Relaxed structures: amorphous SiO2/HfO2 with an oxide layer of 50% Tc and 50% Y

Each slab has the added oxide between SiO2 below and HfO2 above. Learned potentials melted, quenched and relaxed it. DFT then relaxed only its middle, for up to 12 steps.

A slab (Hf24O116Si24Tc4Y4), relaxed in r2SCAN:
172
Lattice="10.5 0 0 0 10.5 0 0 0 31" pbc="T T F"
O 0.84 8.941 5.259
O 9.098 7.178 5.501
O 3.725 9.862 5.522
O 5.346 7.885 5.578
O 6.382 10.398 5.713
O 1.665 0.791 5.826
O 8.989 4.465 5.763
O 8.192 1.866 5.918
O 2.261 3.598 5.99
O 4.191 5.452 5.954
O 6.791 5.821 5.979
Si 9.937 8.491 6.038
Si 2.143 9.735 5.963
Si 5.168 9.394 6.146
O 8.937 9.77 6.128
Si 8.383 5.905 6.248
Si 7.77 0.373 6.427
Si 5.375 6.476 6.377
Si 1.586 2.216 6.588
Si 9.028 3.075 6.615
O 0.037 2.566 6.794
Si 2.922 4.879 6.782
O 1.899 6.135 7.021
O 2.336 8.826 7.324
O 10.449 7.977 7.492
Si 1.474 7.513 7.801
O 5.347 9.317 7.774
O 8.534 5.994 7.873
O 7.542 0.557 8.022
O 2.355 1.893 7.974
O 5.153 6.781 7.974
O 8.458 3.424 8.113
O 3.437 4.273 8.213
Si 5.214 8.133 8.889
Si 2.932 2.97 9.028
Si 8.52 4.809 8.983
O 1.682 7.218 9.367
O 6.801 8.55 9.439
Si 7.491 10.081 9.4
O 4.029 8.568 9.835
O 4.089 2.272 9.909
O 9.052 10.112 9.938
O 1.671 3.329 9.964
O 9.738 4.87 10.02
O 7.148 4.977 10.006
O 6.621 0.309 10.579
O 5.131 6.602 10.894
Si 1.44 7.587 10.924
O 0.697 9.013 10.977
O 0.546 1.163 11.115
Si 10.184 10.264 11.108
Si 6.053 5.254 11.213
Si 4.277 7.944 11.315
Si 1.307 2.589 11.366
Si 4.271 2.562 11.506
O 5.083 3.974 11.527
Si 10.226 5.058 11.561
O 0.678 6.35 11.596
O 2.795 7.672 11.829
Si 5.893 0.014 11.989
O 2.753 2.511 12.133
O 0.355 3.664 12.097
O 5.052 9.114 12.115
O 5.04 1.355 12.268
O 9.462 10.152 12.55
O 9.091 5.386 12.627
O 6.635 5.666 12.668
O 8.095 7.878 12.783
O 6.958 10.327 13.223
Si 7.97 6.327 13.294
Si 8.324 9.375 13.375
O 2.428 6.302 14.163
O 4.842 4.16 14.756
O 8.095 6.23 14.902
O 0.232 4.819 15.005
O 8.498 9.337 14.956
O 0.734 0.088 15.145
O 9.805 2.39 15.143
Tc 1.263 6.137 15.352
O 0.212 7.532 15.424
O 4.806 1.579 15.639
O 7.074 2.487 15.586
Y 6.675 0.195 15.797
Tc 5.324 3.2 16.038
O 4.77 9.391 16.012
Tc 0.22 1.327 16.136
Y 8.589 4.197 16.157
Hf 8.78 7.669 16.46
O 1.625 2.089 16.76
O 2.04 5.829 16.861
O 2.217 9.034 16.888
O 6.479 4.288 17.055
O 7.381 8.862 17.154
O 9.585 0.704 17.34
O 4.131 3.498 17.4
Tc 3.764 9.38 17.421
O 8.748 5.986 17.521
O 10.149 3.815 17.754
O 6.569 0.64 17.86
O 9.809 8.481 17.985
O 3.906 0.399 18.226
Y 1.989 3.937 18.345
O 4.393 8.154 18.491
Hf 8.318 10.001 18.582
Y 5.436 4.494 19.105
Hf 9.461 4.924 19.265
O 0.883 5.908 19.614
O 1.762 9.094 19.631
Hf 5.721 0.76 19.728
O 1.401 2.507 19.716
O 7.588 4.423 19.749
Hf 0.176 7.941 19.796
O 7.915 1.136 19.862
O 3.362 4.975 19.902
O 5.995 6.409 19.986
O 6.817 9.431 19.952
O 5.696 2.634 20.132
O 9.419 9.417 20.299
O 9.048 6.639 20.459
Hf 5.264 8.153 20.526
O 4.305 10.053 20.714
O 9.511 3.626 20.928
Hf 7.678 2.707 21.267
Hf 2.288 5.927 21.287
Hf 0.615 2.449 21.436
Hf 7.419 6.041 21.401
O 3.615 7.574 21.448
Hf 2.478 9.484 21.426
Hf 8.212 10.207 21.661
O 1.096 7.77 21.791
O 1.429 0.637 21.95
O 6.557 0.87 21.923
O 9.31 1.265 21.925
O 1.353 4.305 22.004
O 6.617 4.314 22.038
O 6.626 7.84 22.004
O 2.526 2.559 23.619
O 7.774 2.57 23.61
O 2.527 6.065 23.617
O 7.777 6.056 23.61
O 2.524 9.561 23.618
O 7.772 9.558 23.61
O 0 2.563 23.805
O 5.248 2.563 23.805
O 0.003 6.064 23.81
O 5.251 6.062 23.803
O 5.246 9.563 23.806
O 10.498 9.563 23.804
Hf 1.117 0.813 24.101
Hf 6.364 0.813 24.093
Hf 1.12 4.313 24.101
Hf 6.371 4.313 24.096
Hf 1.119 7.814 24.103
Hf 6.366 7.813 24.093
Hf 3.785 2.561 25.201
Hf 9.032 2.562 25.194
Hf 3.788 6.061 25.199
Hf 9.032 6.06 25.196
Hf 3.782 9.561 25.201
Hf 9.03 9.561 25.194
O 2.491 0.811 25.572
O 4.934 0.812 25.625
O 7.74 0.814 25.558
O 10.181 0.812 25.622
O 2.496 4.314 25.571
O 4.938 4.312 25.623
O 7.743 4.314 25.571
O 10.185 4.311 25.625
O 2.494 7.814 25.574
O 4.936 7.811 25.622
O 7.742 7.81 25.562
O 10.182 7.814 25.626

A slab (Hf24O116Si24Tc4Y4), relaxed in r2SCAN:
172
Lattice="10.5 0 0 0 10.5 0 0 0 31" pbc="T T F"
O 9.739 0.756 5.261
O 1.187 9.284 5.391
O 9.006 8.667 5.589
O 8.738 3.546 5.688
O 8.251 6.157 5.673
Si 10.173 9.781 5.848
O 2.245 6.961 6.048
O 3.973 8.956 5.99
O 6.047 0.08 6.106
Si 9.345 2.083 6.172
O 5.645 2.652 6.198
O 3.972 4.904 6.197
O 6.487 8.022 6.259
Si 2.411 8.58 6.263
Si 8.047 7.609 6.386
Si 8.325 4.835 6.61
O 3.032 2.526 6.716
Si 5.438 9.182 6.666
O 0.265 2.458 6.838
Si 4.377 3.445 6.829
Si 6.451 1.424 6.91
O 8.058 1.578 7.032
Si 2.793 5.747 6.976
O 1.712 4.614 7.448
Si 1.647 2.975 7.47
O 6.914 4.845 7.457
O 10.213 9.863 7.468
O 9.506 5.06 7.722
O 2.159 9.079 7.799
O 8.411 7.379 7.995
O 3.34 6.514 8.289
O 5.422 9.258 8.309
O 5.941 1.275 8.443
O 4.755 3.789 8.39
O 0.404 7.352 8.392
Si 0.667 8.96 8.412
Si 9.608 6.411 8.621
Si 6.05 4.673 8.838
O 1.731 2.239 8.9
O 5.656 6.186 9.27
Si 5.87 10.422 9.316
Si 4.185 6.759 9.646
O 6.993 3.951 9.879
O 0.511 9.478 9.92
O 7.324 10.082 9.954
O 9.542 5.91 10.154
O 3.582 8.219 10.156
O 4.853 0.131 10.547
Si 1.602 2.522 10.517
O 0.493 3.714 10.791
O 3.093 2.827 11.119
O 1.051 1.181 11.245
O 7.715 1.84 11.238
O 4.119 6.237 11.246
Si 7.201 3.344 11.347
Si 9.906 4.821 11.32
Si 0.317 10.248 11.325
Si 7.752 0.245 11.377
Si 3.545 7.721 11.737
O 9.262 10.385 11.711
O 8.505 4.192 11.904
O 5.706 3.292 12.009
Si 5.02 10.335 12.139
Si 4.196 2.722 12.326
O 0.158 5.705 12.486
O 2.219 7.279 12.543
O 9.337 7.897 12.459
O 4.329 8.908 12.548
O 0.936 9.321 12.508
O 6.623 10.273 12.463
O 4.328 1.139 12.834
Tc 0.387 7.513 12.977
O 3.585 3.583 13.526
O 0.356 7.524 14.642
O 9.013 0.159 14.906
Si 3.984 4.001 15.037
O 5.621 4.168 15.11
O 0.619 4.467 15.18
O 3.361 5.417 15.474
O 7.992 4.893 15.632
O 5.731 6.678 15.935
O 6.639 9.786 15.924
O 3.583 2.723 15.985
O 3.824 8.863 16.148
Tc 8.257 10.062 16.291
Y 3.095 0.291 16.355
Tc 6.55 5.225 16.41
Hf 3.618 7.041 16.676
O 1.172 9.85 16.722
Tc 0.372 4.243 16.82
O 9.024 8.544 16.864
O 10.128 2.755 17.001
O 9.859 5.556 17.443
O 1.724 7.071 17.496
O 8.382 0.701 17.605
O 1.964 4.204 17.594
O 5.491 4.215 17.621
O 4.981 1.099 17.724
Hf 0.396 8.485 17.737
O 7.302 5.96 17.914
Hf 3.905 2.844 18.032
O 2.389 1.484 18.096
O 4.109 6.725 18.542
Hf 5.409 0.316 19.499
Hf 8.949 5.546 19.454
Y 1.958 5.801 19.451
O 6.995 9.502 19.513
O 0.502 9.636 19.472
O 7.511 4.135 19.568
O 3.669 4.31 19.556
O 0.16 4.432 19.647
Y 5.673 5.635 19.617
O 3.603 9.729 19.59
O 0.185 1.68 19.748
O 10.336 7.172 19.661
Y 8.815 0.556 19.902
Hf 1.958 0.726 19.902
O 4.056 1.808 20.077
O 6.793 1.577 20.23
O 7.693 6.765 20.448
O 2.109 7.343 21.026
O 5.25 7.306 21.09
Hf 0.172 3.143 21.202
Hf 7.018 8.431 21.193
Hf 0.376 8.461 21.158
Hf 3.711 8.547 21.216
Hf 7.371 3.19 21.278
Hf 3.554 3.337 21.312
O 1.956 2.048 21.452
O 8.973 9.416 21.532
O 8.979 1.996 21.558
O 5.487 4.236 21.617
O 1.96 4.579 21.675
O 9 4.587 21.668
O 1.902 9.826 21.677
O 5.398 9.854 21.661
O 0.186 3.362 23.343
O 3.711 3.363 23.345
O 7.199 3.36 23.348
O 0.201 8.613 23.341
O 3.72 8.614 23.338
O 7.21 8.611 23.343
O 0.202 0.64 23.534
O 3.706 0.642 23.532
O 7.205 0.642 23.54
O 0.203 5.888 23.54
O 3.708 5.889 23.541
O 7.205 5.891 23.547
Hf 1.953 4.782 23.825
Hf 5.456 4.776 23.834
Hf 8.95 4.776 23.831
Hf 1.955 10.031 23.818
Hf 5.457 10.027 23.822
Hf 8.952 10.026 23.824
Hf 0.198 2.114 24.925
Hf 3.703 2.112 24.926
Hf 7.201 2.113 24.933
Hf 0.207 7.365 24.927
Hf 3.711 7.367 24.926
Hf 7.209 7.367 24.933
O 1.952 0.972 25.343
O 5.448 0.967 25.349
O 1.945 3.412 25.293
O 5.45 3.41 25.311
O 8.944 3.41 25.309
O 1.957 6.225 25.349
O 1.962 8.665 25.29
O 5.461 8.664 25.301
O 8.957 8.662 25.303
O 8.953 0.967 25.351
O 5.456 6.221 25.358
O 8.96 6.22 25.355

A slab (Hf24O116Si24Tc4Y4), relaxed in r2SCAN:
172
Lattice="10.5 0 0 0 10.5 0 0 0 31" pbc="T T F"
O 8.508 2.124 5.427
O 8 7.351 5.438
O 0.157 7.94 5.394
O 2.84 7.321 5.477
O 0.565 1.267 5.581
O 5.411 6.386 5.642
O 2.162 9.77 5.591
O 5.884 2.443 5.666
O 3.276 1.653 5.798
O 7.429 4.682 5.795
O 9.048 9.944 5.793
Si 1.643 8.293 5.974
Si 9.2 8.319 6.044
Si 9.534 1 6.06
Si 7.337 3.072 6.101
Si 6.974 6.236 6.113
Si 1.981 0.748 6.207
Si 3.934 6.487 6.336
Si 4.66 1.943 6.616
O 3.195 5.057 6.561
O 4.979 0.571 7.432
O 9.196 7.953 7.647
O 1.437 8.235 7.571
O 9.583 1.3 7.663
O 7.467 2.858 7.708
O 4.41 3.12 7.705
O 7.012 6.582 7.715
Si 3.121 4.091 7.849
O 4.149 7.168 7.778
O 1.915 0.639 7.852
O 1.792 3.168 7.981
O 7.395 0.229 8.278
Si 8.22 1.629 8.467
Si 5.835 0.018 8.685
Si 8.152 7.243 8.675
Si 1.863 1.843 8.944
O 5.476 8.989 8.982
Si 1.448 8.342 9.15
O 3.155 5.028 9.162
Si 4.344 7.893 9.164
O 8.854 5.897 9.367
O 1.091 6.863 9.679
O 2.989 8.646 9.665
O 3.166 2.042 9.902
O 7.697 8.12 9.937
O 0.415 9.332 9.899
O 5.664 0.9 10.034
O 0.66 1.716 10.009
O 8.488 1.958 9.974
O 4.703 6.762 10.337
Si 3.685 5.47 10.6
Si 9.108 5.404 10.901
O 4.125 4.124 11.336
O 8.206 4.138 11.32
O 0.193 5.166 11.302
Si 1.1 6.511 11.262
Si 3.398 2.651 11.407
Si 8.341 2.53 11.463
Si 0.091 9.285 11.518
Si 0.66 1.675 11.646
Si 7.961 8.001 11.573
Si 5.73 0.958 11.677
O 2.643 6.16 11.65
O 8.838 6.67 11.835
O 9.007 9.249 11.847
O 0.791 0.115 12.125
O 7.073 1.796 12.121
O 1.937 2.567 12.132
O 0.806 7.907 12.063
O 4.465 1.816 12.216
O 9.752 2.226 12.208
O 5.498 10.034 12.282
O 6.689 7.74 12.448
Y 4.679 8.158 12.626
O 4.278 7.877 14.589
O 7.64 4.84 14.925
O 3.236 3.995 15.472
O 0.852 7.404 15.561
O 7.43 7.418 15.953
Tc 7.642 5.759 16.315
Y 4.841 7.877 16.501
O 0.278 9.918 16.479
O 5.718 5.745 16.654
Tc 1.06 8.476 16.837
O 2.11 1.992 16.938
O 9.324 5.672 16.867
Tc 2.602 3.59 16.97
O 2.761 8.763 17.073
O 1.276 4.643 17.288
O 5.467 9.933 17.292
O 7.774 0.884 17.888
O 7.443 4.774 18.07
O 3.905 3.756 18.23
O 0.376 7.794 18.315
O 4.091 6.717 18.475
Hf 5.452 5.142 18.571
O 7.277 8.727 18.623
Tc 6.576 10.415 18.562
Hf 9.91 4.777 18.704
O 10.428 2.871 18.766
O 5.467 1.258 19.206
O 0.921 5.542 19.797
O 5.986 6.359 20.126
O 8.937 6.391 20.056
O 5.603 3.852 20.25
Hf 4.014 7.533 20.283
O 5.446 8.881 20.335
O 7.269 0.037 20.446
O 9.034 3.907 20.41
O 9.268 8.819 20.45
Y 7.352 2.366 20.521
Hf 0.258 7.431 20.454
O 2.155 8.339 20.493
O 2.211 2.989 20.582
Hf 7.447 7.845 20.561
Hf 0.233 2.42 20.678
Hf 4.122 2.388 20.736
O 0.725 0.496 21.104
O 3.594 0.529 21.232
O 9.043 1.561 21.568
O 3.905 6.115 21.629
O 5.755 1.635 21.823
Y 2.033 4.886 21.829
Hf 2.146 9.825 21.94
Hf 5.557 10.199 21.927
Hf 9.246 10.162 21.921
Hf 5.732 5.096 21.967
Hf 9.034 5.161 21.998
O 0.22 6.311 22.129
O 7.374 6.385 22.173
O 0.246 3.628 22.391
O 4.029 3.629 22.39
O 7.331 3.796 22.404
O 7.381 9.052 22.393
O 0.353 8.908 22.47
O 3.943 8.856 22.467
O 2.124 4.862 24.085
O 5.621 4.868 24.083
O 9.122 4.862 24.08
O 2.124 10.11 24.084
O 5.622 10.117 24.081
O 9.119 10.113 24.081
O 2.121 2.333 24.277
O 5.621 2.34 24.275
O 9.123 2.336 24.277
O 2.121 7.583 24.278
O 5.622 7.59 24.282
O 9.122 7.585 24.272
Hf 0.373 3.45 24.567
Hf 3.871 3.453 24.566
Hf 7.372 3.454 24.564
Hf 0.372 8.699 24.564
Hf 3.87 8.702 24.568
Hf 7.372 8.704 24.564
Hf 2.121 0.863 25.669
Hf 5.621 0.867 25.665
Hf 9.12 0.865 25.666
Hf 2.121 6.113 25.67
Hf 5.621 6.117 25.669
Hf 9.121 6.116 25.664
O 0.371 4.82 26.038
O 3.873 4.821 26.041
O 7.372 4.822 26.038
O 0.37 10.069 26.035
O 3.873 10.071 26.042
O 7.372 10.072 26.04
O 0.371 2.011 26.096
O 3.871 2.013 26.093
O 7.37 2.014 26.09
O 0.369 7.262 26.093
O 3.869 7.263 26.096
O 7.374 7.264 26.091

A slab (Hf24O116Si24Tc4Y4), relaxed in r2SCAN:
172
Lattice="10.5 0 0 0 10.5 0 0 0 31" pbc="T T F"
O 2.934 7.616 5.208
O 2.021 5.082 5.361
O 2.283 10.496 5.576
O 10.009 3.853 5.727
O 4.697 5.555 5.766
Si 3.159 6.142 5.892
O 1.854 2.555 5.981
O 7.084 4.106 5.982
Si 2.674 8.983 6.09
Si 1.091 3.98 6.16
O 6.705 0.15 6.34
O 4.266 1.364 6.548
O 9.384 10.019 6.537
Si 2.622 1.268 6.56
Si 8.585 3.684 6.573
Si 6.032 5.204 6.656
O 4.204 9.258 6.667
Si 5.177 0.056 6.947
O 8.49 2.088 6.917
O 6.965 6.523 6.909
O 1.292 8.655 6.921
Si 8.154 0.487 7.068
O 9.471 7.399 7.14
Si 10.236 8.835 7.332
O 2.877 6.383 7.479
O 1.141 4.42 7.726
O 8.774 4.814 7.753
Si 8.352 6.4 7.772
O 2.164 1.002 8.12
O 5.543 4.683 8.13
Si 2.068 5.465 8.542
O 5.476 10.496 8.51
O 8.065 0.122 8.646
O 10.206 9.215 8.913
O 8.118 6.839 9.308
O 3.246 4.777 9.43
O 1.028 6.329 9.388
Si 4.865 4.91 9.58
Si 2.315 1.302 9.747
Si 9.125 10.115 9.738
Si 4.872 0.022 9.994
O 3.898 1.33 10.077
O 3.887 9.21 10.238
O 5.139 6.378 10.284
O 1.724 2.699 10.36
O 1.697 0.016 10.576
O 9.611 0.855 10.567
O 5.447 3.825 10.65
Si 8.469 7.397 10.765
O 8.488 9.037 10.836
Si 0.916 6.51 10.984
O 6.024 0.088 11.072
Si 2.557 9.266 11.182
O 9.857 6.81 11.347
O 1.783 7.841 11.305
O 1.429 5.133 11.671
Si 1.928 3.548 11.794
Si 5.628 6.712 11.801
O 7.216 7.105 11.753
O 9.135 3.914 12.14
Si 5.041 3.873 12.24
O 3.465 3.607 12.303
Y 9.763 1.823 12.363
O 5.003 7.975 12.593
O 5.398 5.401 12.715
O 2.957 9.602 12.716
Y 6.885 9.899 12.794
O 1.095 2.732 12.873
O 5.848 2.93 13.262
O 7.796 1.274 13.588
Si 9.079 4.513 13.572
O 8.589 6.07 13.73
Si 4.122 8.95 13.652
O 10.457 0.172 13.862
O 5.218 10.055 14.065
Si 6.996 2.488 14.335
O 0.028 4.638 14.436
O 7.671 8.342 14.424
O 8.135 3.666 14.559
O 3.543 8.231 14.95
Tc 7.852 6.828 15.197
O 6.467 5.903 15.434
Tc 0.499 0.022 15.488
O 2.197 0.268 15.602
O 6.451 2.333 15.846
O 0.156 8.912 16.021
O 8.239 10.285 16.007
O 1.952 3.386 16.083
Tc 0.676 4.458 16.104
O 9.18 6.587 16.308
O 10.32 1.201 16.48
O 1.244 5.987 16.709
Y 3.586 9.315 16.771
O 6.938 7.807 16.884
O 5.756 10.085 16.919
O 9.999 3.889 17.144
Tc 7.364 9.584 17.236
Hf 6.214 3.067 17.697
Hf 0.146 7.496 17.827
O 4.77 4.612 17.903
O 7.32 4.871 17.944
O 4.505 7.764 17.95
O 1.844 8.423 18.015
O 8.912 8.537 18.144
Hf 5.966 6.326 18.197
O 4.849 1.814 18.35
O 7.551 10.473 18.76
O 7.596 2.583 19.087
O 3.511 10.005 19.337
O 10.219 6.378 19.413
O 2.276 6.117 19.5
O 2.419 2.861 19.584
Hf 3.612 4.512 19.63
Hf 3.256 7.991 19.616
Y 8.674 4.68 19.745
O 10.151 2.962 19.789
O 7.309 6.848 19.808
O 10.051 10.246 19.754
O 4.828 6.215 19.9
Hf 3.84 1.348 19.978
Hf 8.909 1.386 20.035
Hf 8.268 8.804 20.154
O 4.932 3.387 20.639
O 1.464 8.283 20.779
O 6.325 8.886 20.911
Hf 1.071 2.973 21.229
Hf 1.051 6.28 21.165
O 7.938 0.172 21.356
O 2.199 1.173 21.507
O 2.485 4.685 21.496
Hf 5.9 6.933 21.451
O 9.466 8.28 21.54
Hf 0.565 9.895 21.5
O 3.784 7.754 21.594
O 4.844 1.021 21.701
O 7.75 4.103 21.682
O 10.329 4.759 21.71
O 10.129 1.427 21.829
Hf 6.034 3.326 22.409
Hf 6.149 10.201 22.517
O 5.157 5.306 22.595
O 7.561 6.574 22.83
O 5.582 7.992 23.147
O 2.054 9.8 23.146
O 6.967 1.696 23.156
O 1.69 3.156 23.271
O 1.908 6.416 23.286
O 10.065 9.775 23.269
Hf 3.266 1.164 23.408
Hf 8.905 4.844 23.526
O 9.951 6.634 23.523
Hf 8.871 1.021 23.56
O 4.314 2.982 23.561
Hf 3.208 4.777 23.585
Hf 3.497 8.201 23.594
O 9.56 2.94 23.765
O 4.493 10.125 23.832
Hf 8.567 8.144 23.931
O 7.564 9.937 23.929
O 6.995 4.357 24.305
Hf 6.122 6.221 24.384
O 4.127 6.367 24.646
Hf 0.873 9.874 24.859
Hf 0.697 2.989 24.965
Hf 0.811 6.527 24.984
O 2.085 1.206 25.071
O 2.166 8.252 25.224
O 10.081 1.024 25.253
O 2.077 4.631 25.294
O 10.101 4.815 25.306
O 7.397 7.347 25.336
O 10.139 8.284 25.409

A slab (Hf24O116Si24Tc4Y4), relaxed in r2SCAN:
172
Lattice="10.5 0 0 0 10.5 0 0 0 31" pbc="T T F"
O 0.076 7.246 5.215
O 2.615 6.814 5.391
O 7.717 6.801 5.744
O 3.907 4.44 5.796
O 5.443 2.107 5.882
O 6.523 4.466 5.933
O 1.752 9.341 5.857
O 3.986 0.092 6.041
O 5.176 6.732 6.033
Si 1.427 7.761 5.967
Si 9.23 7.217 6.144
Si 3.738 6.014 6.224
O 6.92 10.473 6.227
O 9.103 8.836 6.33
Si 5.208 3.607 6.359
Si 6.545 5.991 6.5
Si 5.449 0.635 6.561
Si 2.524 10.424 6.789
O 1.488 1.186 7.015
Si 8.323 10.082 6.998
O 9.348 0.839 7.2
O 10.342 3.313 7.229
O 9.539 5.99 7.188
O 1.266 7.563 7.583
Si 0.108 1.765 7.709
O 3.376 6.123 7.809
O 5.057 3.62 7.975
Si 10.142 4.735 8.009
O 5.37 0.556 8.18
O 6.45 5.825 8.151
O 2.964 9.984 8.307
O 7.96 9.428 8.424
O 1.083 5.178 8.62
Si 2.001 6.512 8.58
Si 5.653 4.68 9.038
Si 4.172 0.146 9.186
O 0.403 1.988 9.258
O 9.172 4.54 9.331
Si 8.758 9.503 9.847
O 3.659 1.468 9.943
O 6.555 3.722 10.001
O 2.23 7.179 10.02
O 9.864 0.105 10.093
O 4.438 5.114 10.061
O 9.453 8.058 10.208
O 4.693 9.574 10.285
Si 0.03 1.539 10.823
Si 9.452 4.436 10.931
O 7.559 9.736 10.941
O 10.414 3.216 11.265
Si 3.034 1.597 11.43
O 1.499 1.143 11.491
O 9.994 5.843 11.502
Si 6.7 3.63 11.602
Si 3.977 4.623 11.555
Si 2.323 7.248 11.632
Si 9.834 7.426 11.649
O 3.239 3.181 11.787
O 8.112 4.332 11.9
Si 4.439 9.505 11.881
O 2.988 5.808 12.1
O 9.482 1.221 12.169
O 6.875 2.1 12.181
O 0.852 7.738 12.2
O 3.32 8.391 12.184
O 3.919 0.502 12.348
O 5.435 4.387 12.313
Si 7.41 9.146 12.41
O 8.562 7.976 12.637
O 5.805 8.938 12.637
Si 8.146 1.423 12.949
O 7.715 10.369 13.515
O 1.052 2.169 14.287
O 8.282 2.089 14.44
O 2.208 4.667 14.435
O 9.877 4.399 14.777
Tc 0.955 3.692 14.976
O 5.746 4.613 15.17
O 2.485 9.729 15.306
Y 7.829 0.38 15.811
Y 7.916 3.698 15.84
O 10.153 7.561 15.834
O 7.849 6.003 16.001
O 3.575 5.945 16.434
Tc 4.626 4.642 16.467
O 3.859 3.1 16.612
O 6.739 1.997 16.692
O 1.102 3.495 16.731
Tc 8.739 7.304 16.691
O 7.757 8.746 16.672
Tc 2.833 10.266 16.839
O 4.539 0.074 17.01
O 9.523 0.761 16.987
O 1.944 1.182 17.286
O 9.11 3.522 17.739
Hf 0.028 2.11 17.925
O 5.591 4.652 17.931
O 2.291 9.115 18.011
Y 5.315 2.052 18.25
O 9.133 6.852 18.287
O 6.788 3.099 19.644
O 0.627 3.247 19.642
O 0.089 0.768 19.669
O 3.847 3.3 19.747
Y 9.1 4.662 19.683
O 4.142 0.691 19.776
O 7.251 0.57 19.881
O 0.553 5.835 19.91
O 7.175 5.773 19.948
O 7.328 8.596 19.888
O 0.299 8.724 19.934
O 3.8 5.829 19.953
O 3.909 8.662 19.985
Hf 2.103 9.64 20.18
Hf 2.133 4.584 20.289
Hf 5.523 4.618 20.263
Hf 9.027 9.785 20.27
Hf 5.64 9.717 20.388
Hf 0.292 2.001 21.344
Hf 7.269 2.01 21.349
O 9.033 3.047 21.272
Hf 3.833 1.968 21.407
Hf 7.378 7.141 21.419
Hf 0.291 7.169 21.407
Hf 3.855 7.199 21.457
O 2.079 8.301 21.647
O 2.071 0.552 21.671
O 2.086 3.1 21.692
O 9.068 8.367 21.689
O 9.102 0.562 21.845
O 5.51 3.134 21.759
O 9.107 5.867 21.818
O 5.628 8.311 21.794
O 5.571 0.565 21.907
O 2.114 5.801 21.921
O 5.54 5.828 21.912
O 3.822 1.718 23.549
O 7.328 1.713 23.547
O 0.334 6.965 23.531
O 3.817 6.966 23.532
O 7.328 6.96 23.529
O 0.331 1.718 23.55
O 0.329 4.436 23.743
O 3.829 4.437 23.743
O 7.329 4.431 23.733
O 0.332 9.69 23.733
O 3.828 9.69 23.733
O 7.329 9.686 23.726
Hf 2.079 0.309 24.03
Hf 5.58 0.303 24.025
Hf 9.081 0.303 24.026
Hf 5.58 5.547 24.017
Hf 9.079 5.547 24.017
Hf 2.079 5.553 24.021
Hf 0.329 2.966 25.137
Hf 3.829 2.967 25.136
Hf 7.329 2.964 25.133
Hf 0.331 8.213 25.117
Hf 3.828 8.215 25.118
Hf 7.33 8.212 25.112
O 2.078 1.671 25.512
O 5.58 1.668 25.503
O 9.079 1.666 25.505
O 2.078 6.921 25.496
O 5.577 6.919 25.483
O 9.081 6.916 25.485
O 2.079 9.363 25.549
O 5.581 9.359 25.544
O 9.078 9.356 25.542
O 2.079 4.115 25.556
O 5.582 4.113 25.555
O 9.076 4.111 25.554
